FrAgCu2TeSe (Cm)

This crystal was built from FrAgCu2Se2 (C2/m; itself a constructed crystal) by making a 1 + 1 superlattice of Se and Te (001) planes (on the ordered crystal's own axes).

How was it computed?
We optimised the atoms and lattice with plane-wave r2SCAN in our DFT code, keeping the symmetry. We then ran the hybrid HSE06 (VASP) and PBEsol+U+SOC (VASP; U = 7 eV on Cu d) on the result. For comparison we relaxed it with PBEsol (our DFT code).

Computing times, on virtual CPUs of a shared AMD EPYC server
Method | k-points | One run
r2SCAN (our DFT code) | 5×5×3 | 70 s on 1 CPU
PBEsol (our DFT code) | 5×5×3 | 63 s on 1 CPU
PBEsol+U+SOC (VASP) | 5×5×3 | not given
r2SCAN+D3(BJ)-ATM (our DFT code) | 5×5×3 | 1.7 min on 1 CPU
TASK (VASP) | 5×5×3 | not given
PBE0 (VASP) | 3×3×2 | not given
HSE06 (VASP) | 3×3×2 | not given
One run is the wall time to compute the 6-atom cell from scratch, at fixed geometry with those k-points, plus any analysis of its bands, orbitals and charges, which differs between methods.

Where are the atoms?
Monoclinic, Cm (No. 8), with a = 9.979 Å, b = 5.331 Å, c = 7.814 Å, β = 91.1°
Cu 4b (0.251, 0.250, 0.486)
Te 2a (0.316, 0, 0.738)
Se 2a (0.682, 0, 0.264)
Ag 2a (0.502, 0, 0.494)
Fr 2a (0.000, 0, 0.030)

Fr has 3 Se at 3.69 and 3 Te at 3.93 to 3.94 Å.

What does the calculation predict?
Band gap (eV): r2SCAN gives 1.57, HSE06 gives 2.35, PBEsol gives 1.25, PBEsol+U+SOC gives 1.60
Formation energy (eV/atom): r2SCAN gives −0.425, PBEsol gives −0.275
Volume per atom (Å³): r2SCAN gives 34.63, PBEsol gives 32.95
Mean static permittivity: r2SCAN gives 6.8, PBEsol gives 7.7
Bulk modulus (GPa): PBEsol gives 16
Harmonic-mean electron mass (m_e): r2SCAN gives 0.443, PBEsol gives 0.432, PBEsol+U+SOC gives 0.349

In r2SCAN the gap is indirect. PBE0 typically makes a semiconductor's gap 0.5 eV too wide. The hybrid PBE0 in the program VASP disagrees on the band gap, giving 3.02 eV. TASK in the program VASP disagrees on the harmonic-mean electron mass, giving 0.561 m_e.

What is known of its stability?
At 0 K, r2SCAN finds no imaginary vibration at the zone centre.